Relaxed crystal structures

Er2ZnS4 (Pnma), relaxed in r2SCAN:
{"group": "Pnma", "cell": {"a": 13.372, "b": 7.791, "c": 6.27}, "sites": [["Er", "4a", 0, 0, 0], ["Er", "4c", 0.2343, 0.25, 0.4956], ["Zn", "4c", 0.4083, 0.25, 0.9117], ["S", "4c", 0.0701, 0.25, 0.7434], ["S", "4c", 0.4098, 0.25, 0.2751], ["S", "8d", 0.1681, 0.5132, 0.2443]]}
